Relaxed crystal structures

MgAl2O4 (P2/c), relaxed in r2SCAN:
{"group": "P2/n", "cell": {"a": 5.687, "b": 5.691, "c": 8.021, "beta": 89.57}, "sites": [["Mg", "2a", 0, 0, 0], ["Mg", "2f", 0.25, 0.2467, 0.75], ["Al", "2c", 0, 0.5, 0], ["Al", "2e", 0.75, 0.2465, 0.75], ["Al", "4g", 0.4906, 0.2547, 0.1244], ["O", "4g", 0.2342, 0.2661, -0.0005], ["O", "4g", 0.7541, 0.2636, 0.9923], ["O", "4g", 0.4863, 0.9895, 0.2442], ["O", "4g", 0.4883, 0.5091, 0.2614]]}
